Relaxed structures from a DFT study of F on O's site in amorphous In-Zn oxide (In:Zn = 1:2)

They can include metastable forms and reference structures, such as a clean host or a free molecule. Learned potentials proposed many of the starting structures, and made any amorphous part.

A periodic cell (FIn24O83Zn48, charge +1), relaxed in r2SCAN:
156
Lattice="12.6061 0 0 0 12.6061 0 0 0 12.6061" pbc="T T T"
O 4.759 4.542 0.068
Zn 4.885 8.249 0.214
Zn 4.215 12.505 0.248
O 12.54 8.363 0.29
In 8.078 9.983 0.43
O 9.54 5.053 0.54
O 10.215 10.291 0.514
Zn 1.242 11.884 0.452
Zn 11.723 6.636 0.567
Zn 8.094 3.823 0.94
O 12.508 4.905 0.869
In 11.853 1.545 0.954
O 4.218 1.767 1.112
O 6.107 9.508 1.055
Zn 2.508 2.707 1.181
Zn 8.724 0.665 1.516
In 8.647 6.771 1.511
O 1.224 1.233 1.639
O 1.861 7.135 1.738
O 7.48 2.191 1.773
O 7.154 5.371 1.862
O 0.763 10.679 1.869
O 4.806 7.195 2.033
Zn 11.364 10.964 2.025
O 7.857 11.507 1.951
O 10.634 0.173 2.118
O 10.636 2.775 2.108
In 5.048 5.061 2.059
Zn 1.416 5.274 2.084
Zn 0.7 8.731 2.068
O 4.106 11.874 2.115
Zn 5.897 11.172 2.205
O 2.942 4.188 2.425
O 10.639 6.75 2.359
In 11.024 4.681 2.559
O 8.199 8.412 2.766
Zn 2.494 11.087 2.798
Zn 4.388 1.1 2.918
Zn 3.169 7.539 3.097
In 6.178 8.353 3.137
Zn 8.709 10.282 3.332
Zn 1.328 1.075 3.587
Zn 10.691 1.486 3.613
O 10.696 9.971 3.581
O 0.218 4.885 3.66
Zn 11.001 8.036 3.741
O 3.021 9.41 3.661
In 6.932 2.483 3.782
O 5.316 3.916 3.763
O 0.383 8.229 3.99
O 6.027 10.307 3.955
O 3.061 1.754 4.247
O 5.708 0.843 4.317
O 8.948 1.663 4.421
O 1.447 11.78 4.415
O 2.829 6.196 4.544
O 12.369 1.715 4.559
In 3.296 3.944 4.618
Zn 0.864 6.461 4.68
O 10.32 4.454 4.865
O 5.383 7.874 5.073
In 1.384 9.738 5.104
Zn 4.377 9.717 5.086
O 8.694 10.784 5.205
Zn 6.298 11.786 5.198
In 12.364 3.706 5.439
Zn 9.114 0.118 5.512
O 7.268 3.329 5.678
O 10.558 7.877 5.673
Zn 0.152 0.011 5.803
Zn 9.242 3.137 5.803
Zn 9.689 6.072 5.778
In 10.607 10.109 5.765
In 3.734 0.693 5.948
O 1.758 3.596 6.114
O 4.518 11.366 6.163
In 3.795 6.889 6.283
O 10.879 12.51 6.342
O 0.173 5.803 6.385
O 2.81 8.858 6.365
O 4.306 4.655 6.459
In 6.352 5.033 6.453
O 7.883 6.472 6.471
O 12.541 10.284 6.545
Zn 6.659 8.072 6.649
O 7.446 12.555 6.608
O 1.809 0.474 6.864
Zn 8.068 10.763 7.141
Zn 11.621 7.137 7.199
In 6.972 1.813 7.333
O 4.828 1.677 7.45
O 11.934 2.759 7.42
O 9.079 2.409 7.608
O 5.505 6.814 7.631
O 6.582 9.72 7.553
Zn 1.247 2.175 7.706
O 10.239 5.783 7.749
O 9.876 10.188 7.828
Zn 10.627 1.181 7.857
In 1.477 5.044 7.852
Zn 4.859 10.465 7.952
O 2.688 6.704 8.147
O 6.527 3.844 8.239
Zn 2.051 8.654 8.182
Zn 8.525 6.317 8.394
In 4.422 3.571 8.485
Zn 10.996 4.134 8.495
Zn 2.224 12.139 8.519
O 0.057 8.046 8.568
In 12.017 10.075 8.628
O 2.376 3.44 8.806
O 3.89 9.074 9.099
O 1.438 10.444 9.156
O 4.083 11.772 9.218
F 8.307 8.184 9.271
O 12.581 4.909 9.435
In 4.498 7.135 9.436
O 1.43 1.029 9.485
O 7.134 1.302 9.499
Zn 9.069 9.971 9.554
O 10.787 0.5 9.73
Zn 5.187 0.649 9.723
In 7.873 3.362 9.719
O 4.502 5.141 10.004
O 9.882 3.71 10.117
Zn 0.003 6.812 10.052
O 7.982 5.691 10.151
O 4.477 2.343 10.363
O 10.915 9.964 10.391
Zn 2.558 2.203 10.454
Zn 12.567 0.844 10.559
In 3.102 10.342 10.614
Zn 10.166 2.021 10.948
Zn 7.602 7.46 10.999
O 8.262 10.906 11.04
Zn 7.572 0.16 11.06
Zn 9.703 5.373 11.22
Zn 6.05 5.263 11.316
O 1.611 6.132 11.252
O 11.08 6.743 11.264
O 5.724 7.28 11.269
In 0.318 4.326 11.475
Zn 3.214 4.944 11.476
In 10.367 11.704 11.516
O 11.947 2.484 11.667
O 7.162 3.584 11.702
O 5.798 0.344 11.816
Zn 10.835 8.727 11.946
O 2.697 11.931 11.876
O 2.124 3.347 11.956
O 3.236 8.818 12.015
O 9.169 0.809 12.116
O 12.207 12.456 12.206
In 5.504 2.458 12.257
Zn 1.786 7.66 12.431
O 8.729 8.054 12.397

A periodic cell (FIn24O83Zn48, charge +1), relaxed in HSE06:
156
Lattice="12.6061 0 0 0 12.6061 0 0 0 12.6061" pbc="T T T"
O 4.756 4.546 0.062
Zn 4.889 8.256 0.204
Zn 4.2 12.51 0.244
O 12.537 8.353 0.304
In 8.086 9.995 0.417
Zn 1.223 11.836 0.41
O 9.53 5.06 0.548
O 10.216 10.305 0.5
Zn 11.698 6.633 0.564
Zn 8.07 3.832 0.935
O 12.515 4.92 0.87
In 11.879 1.545 0.965
O 4.224 1.773 1.095
O 6.127 9.498 1.05
Zn 2.516 2.715 1.177
Zn 8.734 0.657 1.528
In 8.641 6.769 1.52
O 1.232 1.255 1.652
O 1.871 7.146 1.748
O 7.526 2.2 1.809
O 7.141 5.386 1.841
O 0.766 10.68 1.864
O 7.87 11.486 1.946
In 5.05 5.059 2.049
O 4.813 7.19 2.041
Zn 11.355 10.971 2.035
O 10.653 0.189 2.118
O 10.689 2.79 2.112
Zn 1.417 5.292 2.099
Zn 0.707 8.732 2.079
O 4.112 11.876 2.108
Zn 5.901 11.152 2.207
O 2.942 4.196 2.428
O 10.626 6.737 2.367
In 11.041 4.688 2.561
O 8.187 8.37 2.81
Zn 2.494 11.092 2.802
Zn 4.392 1.104 2.91
Zn 3.178 7.541 3.107
In 6.175 8.344 3.137
Zn 8.697 10.25 3.343
Zn 1.333 1.093 3.597
Zn 10.698 1.51 3.61
O 10.693 9.961 3.583
O 5.312 3.892 3.727
O 0.212 4.899 3.668
Zn 11.003 8.029 3.748
O 3.01 9.416 3.665
In 6.941 2.478 3.789
O 0.384 8.229 4.001
O 6.036 10.291 3.955
O 5.734 0.837 4.278
O 3.078 1.748 4.26
O 8.962 1.656 4.434
O 1.43 11.771 4.418
O 12.376 1.73 4.57
In 3.312 3.944 4.611
O 2.836 6.193 4.551
Zn 0.875 6.461 4.697
O 10.331 4.451 4.885
O 5.371 7.871 5.064
In 1.38 9.739 5.104
Zn 4.374 9.716 5.078
O 8.716 10.781 5.21
Zn 6.283 11.796 5.192
In 12.369 3.717 5.441
Zn 9.128 0.114 5.532
O 7.26 3.325 5.677
O 10.555 7.87 5.678
Zn 0.151 0.026 5.794
Zn 9.237 3.128 5.801
Zn 9.686 6.067 5.798
In 10.606 10.09 5.767
In 3.728 0.694 5.957
O 1.762 3.617 6.093
O 4.506 11.374 6.15
In 3.798 6.883 6.277
O 4.328 4.652 6.441
O 0.176 5.801 6.399
O 2.799 8.847 6.353
O 10.893 12.511 6.362
In 6.361 5.02 6.47
O 7.875 6.453 6.489
O 12.528 10.242 6.544
Zn 6.645 8.061 6.636
O 7.444 12.553 6.602
O 1.816 0.478 6.866
Zn 8.066 10.753 7.124
Zn 11.622 7.134 7.205
In 6.978 1.805 7.331
O 4.841 1.69 7.419
O 11.937 2.779 7.418
O 6.578 9.715 7.532
O 9.066 2.403 7.608
O 5.493 6.807 7.621
Zn 1.244 2.18 7.692
In 1.476 5.043 7.849
O 10.239 5.791 7.77
O 9.881 10.184 7.828
Zn 10.624 1.191 7.864
Zn 4.861 10.461 7.946
O 2.693 6.689 8.128
O 6.529 3.837 8.245
Zn 2.052 8.642 8.171
Zn 8.526 6.323 8.412
In 4.428 3.567 8.464
Zn 11.002 4.143 8.514
Zn 2.212 12.146 8.535
O 0.057 8.037 8.581
In 12.022 10.055 8.621
O 2.389 3.443 8.77
O 3.883 9.058 9.095
O 1.431 10.44 9.152
O 4.08 11.761 9.213
F 8.301 8.195 9.288
In 4.502 7.128 9.418
O 1.417 1.041 9.485
O 7.131 1.3 9.491
O 12.598 4.896 9.455
Zn 9.09 9.971 9.561
O 10.778 0.52 9.746
Zn 5.186 0.637 9.733
In 7.863 3.346 9.721
O 4.494 5.141 9.984
O 9.856 3.708 10.12
Zn 12.601 6.799 10.066
O 7.966 5.696 10.166
O 4.468 2.342 10.333
Zn 2.549 2.231 10.425
O 10.933 9.993 10.387
Zn 12.552 0.868 10.559
In 3.099 10.324 10.595
Zn 10.171 2.033 10.974
Zn 7.59 7.47 11.01
O 8.27 10.913 11.043
Zn 7.57 0.169 11.069
Zn 9.685 5.375 11.23
O 5.709 7.28 11.25
Zn 6.042 5.262 11.297
O 1.605 6.135 11.265
O 11.06 6.758 11.266
In 0.328 4.329 11.495
Zn 3.213 4.954 11.463
In 10.367 11.721 11.517
O 11.949 2.5 11.689
O 7.14 3.565 11.691
O 5.783 0.359 11.799
O 2.128 3.353 11.944
Zn 10.86 8.754 11.944
O 2.702 11.891 11.871
O 3.236 8.822 12.005
O 9.165 0.806 12.121
In 5.467 2.468 12.219
O 12.202 12.47 12.204
Zn 1.788 7.665 12.444
O 8.704 8.057 12.423

A periodic cell (FIn24O83Zn48, charge -1), relaxed in r2SCAN:
156
Lattice="12.6061 0 0 0 12.6061 0 0 0 12.6061" pbc="T T T"
O 5.027 4.536 0.051
O 0.004 8.303 0.182
Zn 4.759 8.293 0.232
In 8.013 10.003 0.199
Zn 4.269 12.547 0.281
Zn 11.557 6.69 0.431
O 10.243 10.288 0.376
Zn 1.302 11.888 0.416
O 9.626 4.779 0.72
O 12.544 5.052 0.75
In 11.894 1.482 0.929
Zn 8.192 3.515 0.951
O 4.3 1.821 1.078
Zn 2.53 2.643 1.183
O 5.9 9.453 1.253
Zn 8.791 0.491 1.54
O 1.265 1.162 1.629
O 1.937 7.16 1.684
O 7.544 1.935 1.838
In 8.468 6.408 1.767
O 0.797 10.664 1.817
Zn 11.367 10.895 1.936
O 7.866 11.354 1.853
Zn 1.444 5.317 1.993
Zn 0.799 8.726 1.952
O 10.685 0.103 2.145
In 5.114 4.883 2.092
O 4.88 6.988 2.06
O 10.855 2.694 2.206
O 10.585 6.736 2.237
Zn 5.882 11.174 2.233
O 4.139 11.99 2.169
O 2.903 4.173 2.378
In 11.095 4.661 2.36
O 7.278 4.783 2.389
Zn 2.553 11.1 2.762
Zn 4.5 1.311 2.948
O 8.153 8.164 2.913
Zn 3.241 7.486 3.052
In 6.114 8.351 3.119
Zn 8.634 10.127 3.263
O 10.641 9.91 3.47
Zn 1.319 1.027 3.579
O 0.204 4.875 3.592
Zn 10.999 7.995 3.589
O 3.073 9.386 3.607
Zn 10.735 1.415 3.653
O 5.129 3.532 3.651
In 7.039 2.567 3.754
O 0.374 8.214 3.894
O 6.095 10.316 3.994
O 3.019 1.729 4.237
O 5.758 0.889 4.391
O 1.471 11.745 4.381
O 9.027 1.708 4.504
O 2.824 6.169 4.499
O 12.403 1.674 4.622
In 3.234 3.909 4.612
Zn 0.871 6.447 4.584
O 10.339 4.507 5.016
In 1.39 9.708 5.009
O 5.345 7.888 5.08
Zn 4.385 9.725 5.073
O 8.706 10.824 5.123
Zn 6.325 11.818 5.187
In 12.342 3.723 5.413
O 10.534 7.86 5.527
Zn 9.165 0.131 5.554
O 7.274 3.415 5.65
In 10.566 10.049 5.645
Zn 9.658 6.106 5.836
Zn 0.151 12.586 5.826
In 3.746 0.665 5.895
Zn 9.234 3.185 5.864
O 1.721 3.609 6.125
O 4.527 11.339 6.17
O 0.207 5.837 6.329
In 3.757 6.869 6.254
O 2.743 8.829 6.331
O 4.303 4.666 6.397
O 12.5 10.316 6.393
O 10.889 12.568 6.463
In 6.352 5.065 6.552
O 7.906 6.506 6.557
Zn 6.624 8.079 6.643
O 7.484 12.566 6.62
O 1.813 0.478 6.835
Zn 11.695 7.256 6.961
Zn 8.068 10.749 7.08
In 6.911 1.821 7.286
O 4.766 1.666 7.414
O 11.927 2.869 7.455
O 5.46 6.826 7.606
O 6.602 9.711 7.575
Zn 1.256 2.197 7.669
O 9.048 2.525 7.69
O 9.854 10.073 7.717
Zn 10.619 1.295 7.897
In 1.398 5.091 7.908
O 10.347 6.048 7.996
Zn 4.855 10.42 7.96
O 2.664 6.705 8.119
O 6.457 3.752 8.18
Zn 2.017 8.639 8.181
In 4.377 3.553 8.493
Zn 8.503 6.434 8.495
O 12.551 8.088 8.476
In 12.014 10.139 8.48
Zn 2.252 12.145 8.478
Zn 10.94 4.17 8.568
O 2.317 3.477 8.832
O 3.834 9.056 9.088
O 1.425 10.456 9.081
O 4.089 11.754 9.199
O 1.43 1.022 9.435
O 7.105 1.325 9.435
In 4.435 7.076 9.431
O 12.527 5.05 9.485
F 8.277 8.186 9.514
Zn 9.065 9.981 9.486
In 7.9 3.389 9.647
Zn 11.618 6.792 9.634
Zn 5.229 0.596 9.73
O 10.781 0.697 9.765
O 4.626 5.088 9.988
O 7.776 5.525 9.969
O 9.889 3.867 10.208
O 4.467 2.291 10.323
O 10.967 10.091 10.255
Zn 12.573 0.968 10.542
Zn 2.564 2.13 10.465
In 3.086 10.365 10.601
O 8.391 11.172 10.826
Zn 7.657 0.356 11.048
Zn 10.199 2.227 11.085
O 5.504 7.448 11.214
O 1.941 6.002 11.291
O 10.659 6.977 11.277
In 0.506 4.411 11.424
Zn 6.285 5.484 11.378
Zn 9.255 5.504 11.428
Zn 7.348 8.04 11.382
In 10.386 11.815 11.406
Zn 3.448 4.854 11.542
O 12.058 2.566 11.698
O 7.373 3.338 11.72
O 5.841 0.324 11.781
Zn 11.083 8.936 11.816
O 2.758 12.017 11.842
O 2.227 3.286 11.963
O 3.095 8.994 12.139
O 9.274 0.9 12.187
In 5.561 2.465 12.161
O 12.257 12.461 12.152
Zn 1.82 7.575 12.304
O 7.759 6.498 12.448

A periodic cell (FIn24O83Zn48, charge -1), relaxed in HSE06:
156
Lattice="12.6061 0 0 0 12.6061 0 0 0 12.6061" pbc="T T T"
O 5.02 4.534 0.049
O 0.001 8.312 0.199
Zn 4.748 8.313 0.207
In 8.057 10.022 0.183
Zn 4.259 12.549 0.273
Zn 11.542 6.71 0.433
O 10.264 10.32 0.358
Zn 1.292 11.875 0.397
O 9.619 4.776 0.72
O 12.55 5.08 0.743
In 11.913 1.477 0.941
Zn 8.157 3.53 0.961
O 4.302 1.822 1.06
Zn 2.536 2.649 1.171
O 5.856 9.43 1.281
Zn 8.796 0.485 1.545
O 1.272 1.169 1.636
O 1.942 7.168 1.693
In 8.459 6.411 1.757
O 0.801 10.67 1.816
O 7.872 11.338 1.842
O 7.574 1.942 1.881
Zn 1.441 5.33 2.014
Zn 0.811 8.733 1.966
Zn 11.36 10.906 1.951
In 5.121 4.873 2.087
O 4.876 6.957 2.093
O 10.698 0.119 2.151
O 10.898 2.706 2.203
O 10.565 6.728 2.234
Zn 5.878 11.145 2.237
O 4.141 11.988 2.161
In 11.106 4.667 2.314
O 2.893 4.168 2.386
O 7.266 4.81 2.37
Zn 2.551 11.105 2.772
Zn 4.487 1.303 2.938
O 8.132 8.14 2.922
Zn 3.243 7.48 3.065
In 6.104 8.335 3.111
Zn 8.611 10.108 3.279
O 10.627 9.894 3.468
Zn 1.319 1.041 3.588
O 5.132 3.515 3.629
O 0.17 4.899 3.591
Zn 10.998 7.983 3.589
O 3.059 9.389 3.611
Zn 10.734 1.444 3.651
In 7.025 2.523 3.78
O 0.371 8.216 3.904
O 6.121 10.3 4
O 3.028 1.723 4.25
O 5.75 0.87 4.378
O 1.445 11.736 4.385
O 9.031 1.682 4.52
O 2.818 6.16 4.508
O 12.403 1.692 4.625
In 3.246 3.905 4.604
Zn 0.87 6.446 4.6
In 1.384 9.708 5.011
O 10.342 4.491 5.073
O 5.328 7.885 5.067
Zn 4.385 9.721 5.061
O 8.731 10.818 5.137
Zn 6.314 11.813 5.197
In 12.341 3.736 5.411
O 10.532 7.84 5.531
Zn 9.187 0.12 5.593
In 10.562 10.01 5.642
O 7.263 3.394 5.651
Zn 0.154 12.602 5.821
In 3.756 0.671 5.9
Zn 9.223 3.16 5.867
Zn 9.65 6.098 5.854
O 1.719 3.627 6.096
In 3.756 6.859 6.247
O 4.51 11.341 6.156
O 0.21 5.838 6.346
O 2.727 8.812 6.316
O 4.321 4.662 6.374
O 12.48 10.277 6.387
O 10.913 12.579 6.494
In 6.356 5.045 6.553
O 7.894 6.482 6.57
Zn 6.607 8.063 6.624
O 7.483 12.56 6.624
O 1.828 0.485 6.832
Zn 11.692 7.248 6.976
Zn 8.074 10.736 7.075
In 6.923 1.809 7.305
O 4.783 1.679 7.392
O 11.936 2.888 7.458
O 6.594 9.705 7.54
Zn 1.26 2.207 7.645
O 5.45 6.813 7.591
O 9.037 2.513 7.699
O 9.863 10.067 7.717
Zn 10.627 1.312 7.914
In 1.398 5.093 7.907
O 10.348 6.058 8.02
Zn 4.855 10.419 7.952
O 2.672 6.691 8.106
O 6.463 3.748 8.179
Zn 2.02 8.627 8.168
In 4.393 3.556 8.479
Zn 8.499 6.441 8.508
O 12.554 8.088 8.485
In 12.021 10.127 8.466
Zn 2.245 12.161 8.489
Zn 10.947 4.177 8.581
O 2.34 3.484 8.789
O 3.831 9.046 9.076
O 1.423 10.46 9.065
O 4.088 11.748 9.194
O 1.422 1.042 9.433
O 7.101 1.332 9.439
In 4.447 7.077 9.413
O 12.545 5.043 9.496
F 8.272 8.195 9.52
Zn 9.098 9.972 9.501
Zn 11.624 6.78 9.641
Zn 5.227 0.587 9.749
In 7.892 3.388 9.656
O 10.786 0.722 9.785
O 4.619 5.096 9.97
O 7.771 5.511 9.97
O 9.874 3.86 10.206
O 10.998 10.12 10.246
O 4.466 2.297 10.303
Zn 2.562 2.171 10.429
Zn 12.572 0.999 10.55
In 3.075 10.354 10.574
O 8.421 11.196 10.812
Zn 7.661 0.366 11.054
Zn 10.208 2.242 11.112
O 5.502 7.449 11.198
O 1.931 6.001 11.303
O 10.661 6.994 11.28
In 0.511 4.42 11.439
Zn 6.281 5.496 11.38
Zn 9.25 5.509 11.429
Zn 7.338 8.057 11.41
In 10.396 11.84 11.396
Zn 3.448 4.864 11.526
O 12.063 2.583 11.725
O 7.357 3.318 11.722
O 5.834 0.337 11.773
Zn 11.113 8.966 11.807
O 2.762 11.974 11.839
O 2.225 3.292 11.949
In 5.538 2.473 12.136
O 3.087 8.977 12.089
O 9.274 0.901 12.194
O 12.258 12.481 12.151
Zn 1.807 7.574 12.315
O 7.759 6.497 12.446
